Relaxed structures: Pm-3m SrTiO3(110) on C2/m Zn2V2O7(021)

2 cells of SrTiO3(110) on 1 of Zn2V2O7(021), with [1-1-1] along [100]; the film is strained by +0.9% and −4.8% in the plane and +1.5% along its normal. The learned potential PET-MAD placed the film on the substrate, for up to three pairs of terminations. DFT then relaxed up to 6 Å on each side of the interface, with the rest of the substrate held and the rest of the film rigid, and the same atoms of each slab alone.

The interface (84 O, 14 Sr, 14 Ti, 12 V and 12 Zn atoms), relaxed in r2SCAN+rVV10:
136
Lattice="6.4481 0 0 -2.0215 6.4144 0 0 0 51.84" pbc="T T F"
O 3.028 5.713 6.66
O 1.679 0.934 8.106
O 0.895 4.731 8.055
V 2.855 5.232 8.145
O 2.959 3.383 8.422
Zn 1.151 2.752 8.47
O 4.648 5.158 8.704
V -0.269 5.83 8.807
Zn 4.196 2.13 9.02
O 4.431 0.213 9.172
O -0.398 2.641 9.625
O 0.046 5.936 10.506
O 3.971 2.116 11.08
Zn 3.96 0.007 11.186
V -0.273 2.527 11.371
O 1.443 2.941 11.549
O 3.246 4.928 11.566
O -0.305 0.972 11.943
V 3.08 3.301 12.018
Zn -1.149 5.775 12.085
O -0.956 3.747 12.41
O 2.841 0.041 12.873
O 3.224 3.057 13.687
O -1.353 5.757 14.159
Zn 5.245 3.712 14.469
V 0.944 6.202 14.55
O 0 2.147 14.723
O 4.644 0.153 14.87
O 0.819 4.573 15.018
V -0.125 0.518 15.191
Zn 2.021 3.008 15.271
O 2.172 0.963 15.581
O 4.043 3.663 16.054
O 0 0.264 16.867
O 1.871 2.964 17.339
Zn 2.021 0.92 17.649
V 4.168 3.409 17.73
O 1.202 5.769 17.903
O -0.601 3.775 18.05
O 4.043 1.78 18.198
V 1.077 4.14 18.371
Zn 5.245 0.215 18.452
O 3.375 4.585 18.762
O 0.819 0.87 19.234
O 1.202 3.886 20.047
O 5.03 0.087 20.531
Zn 3.133 4.46 20.849
V 0.86 0.501 20.873
O 4.261 2.801 20.895
O -1.326 5.215 21.076
O 2.545 0.713 21.331
V 4.184 1.252 21.52
Zn -0.214 3.688 21.458
O 0.118 1.79 21.773
O 2.336 4.065 22.663
O 4.465 1.221 23.198
O -0.478 3.691 23.54
O -1.437 6.354 23.478
Zn -0.126 1.76 23.956
V 2.187 3.995 24.321
O 1.009 5.562 24.315
V -0.771 5.184 24.386
O 1.931 2.24 24.664
Zn 3.512 0.963 24.879
O 3.723 4.381 24.897
O 5.377 1.566 25.788
O -0.929 5.802 26.076
O 1.479 4.165 26.326
O 3.335 0.493 27.018
Sr 1.199 1.84 27.146
Ti 4.549 1.942 27.422
Ti 0.313 5.062 27.365
Sr 3.491 5.184 27.351
O -0.864 3.592 27.633
O 3.246 2.81 28.522
O 5.443 1.076 28.714
O -0.74 6.161 28.752
O 1.318 4.637 28.939
Ti 0.218 0.316 30.139
O 1.221 2.055 30.147
Ti 2.361 3.564 30.104
O 3.589 5.148 30.148
Sr 3.401 0.376 30.216
Sr -0.815 3.582 30.207
O 5.582 1.172 31.544
O 3.476 2.752 31.477
O -0.747 6.011 31.538
O 1.392 4.389 31.596
O 3.424 0.377 32.936
Sr 1.307 1.98 32.936
Ti 4.531 1.98 32.936
O -0.811 3.584 32.936
Ti 0.296 5.187 32.936
Sr 3.52 5.187 32.936
O 5.589 1.178 34.335
O 3.472 2.782 34.335
O 1.355 4.385 34.335
O -0.763 5.989 34.335
Ti 0.2 0.377 35.735
Sr 3.424 0.377 35.735
O 1.307 1.98 35.735
Sr -0.811 3.584 35.735
Ti 2.413 3.584 35.735
O 3.52 5.187 35.735
O 5.589 1.178 37.134
O 3.472 2.782 37.134
O 1.355 4.385 37.134
O -0.763 5.989 37.134
O 3.424 0.377 38.534
Sr 1.307 1.98 38.534
Ti 4.531 1.98 38.534
O -0.811 3.584 38.534
Ti 0.296 5.187 38.534
Sr 3.52 5.187 38.534
O 5.589 1.178 39.934
O 3.472 2.782 39.934
O 1.355 4.385 39.934
O -0.763 5.989 39.934
Ti 0.234 0.339 41.35
Sr 3.426 0.347 41.28
O 1.303 1.991 41.337
Ti 2.447 3.546 41.35
Sr -0.809 3.554 41.28
O 3.516 5.198 41.337
O 5.447 1.274 42.594
O 1.212 4.481 42.594
O 3.374 2.905 42.839
O -0.861 6.113 42.839
Sr 1.348 1.986 44.086
Sr 3.561 5.193 44.086
Ti 4.695 1.825 44.151
Ti 0.46 5.032 44.151
O 3.299 0.479 44.298
O -0.936 3.686 44.298
O 5.846 1.024 45.191
O 1.611 4.231 45.191

The strained slab of Pm-3m SrTiO3(110) alone (42 O, 14 Sr and 14 Ti atoms), relaxed in r2SCAN+rVV10:
70
Lattice="6.4481 0 0 -2.0215 6.4144 0 0 0 32" pbc="T T F"
O 5.827 1.041 6.563
O 1.592 4.248 6.563
O 3.285 0.49 7.459
O -0.95 3.697 7.459
Ti 4.672 1.843 7.597
Sr 1.325 2.002 7.639
Ti 0.437 5.051 7.597
Sr 3.539 5.209 7.639
O 3.344 2.927 8.869
O -0.89 6.134 8.869
O 5.416 1.3 9.166
O 1.181 4.507 9.166
Ti 0.22 0.343 10.379
Sr 3.412 0.36 10.447
O 1.282 2.007 10.387
Sr -0.823 3.567 10.447
Ti 2.433 3.55 10.379
O 3.495 5.214 10.387
O 3.493 2.757 11.739
O -0.742 5.965 11.739
O 5.622 1.163 11.853
O 1.387 4.371 11.853
O 3.429 0.368 13.192
Sr 1.312 1.972 13.192
Ti 4.536 1.972 13.192
O -0.806 3.575 13.192
Ti 0.301 5.179 13.192
Sr 3.525 5.179 13.192
O 5.594 1.17 14.592
O 3.477 2.773 14.592
O 1.359 4.377 14.592
O -0.758 5.981 14.592
Ti 0.205 0.368 15.991
Sr 3.429 0.368 15.991
O 1.312 1.972 15.991
Sr -0.806 3.575 15.991
Ti 2.418 3.575 15.991
O 3.525 5.179 15.991
O 5.594 1.17 17.391
O 3.477 2.773 17.391
O 1.359 4.377 17.391
O -0.758 5.981 17.391
O 3.429 0.368 18.79
Sr 1.312 1.972 18.79
Ti 4.536 1.972 18.79
O -0.806 3.575 18.79
Ti 0.301 5.179 18.79
Sr 3.525 5.179 18.79
O 5.594 1.17 20.19
O 3.477 2.773 20.19
O 1.359 4.377 20.19
O -0.758 5.981 20.19
Sr 3.431 0.339 21.536
Sr -0.804 3.546 21.536
Ti 0.239 0.331 21.606
O 1.308 1.982 21.593
Ti 2.452 3.538 21.606
O 3.521 5.19 21.593
O 5.452 1.266 22.85
O 1.217 4.473 22.85
O 3.379 2.897 23.095
O -0.856 6.104 23.095
Sr 1.353 1.977 24.343
Sr 3.566 5.185 24.343
Ti 4.699 1.816 24.408
Ti 0.465 5.023 24.408
O 3.304 0.471 24.555
O -0.931 3.678 24.555
O 5.851 1.016 25.447
O 1.616 4.223 25.447
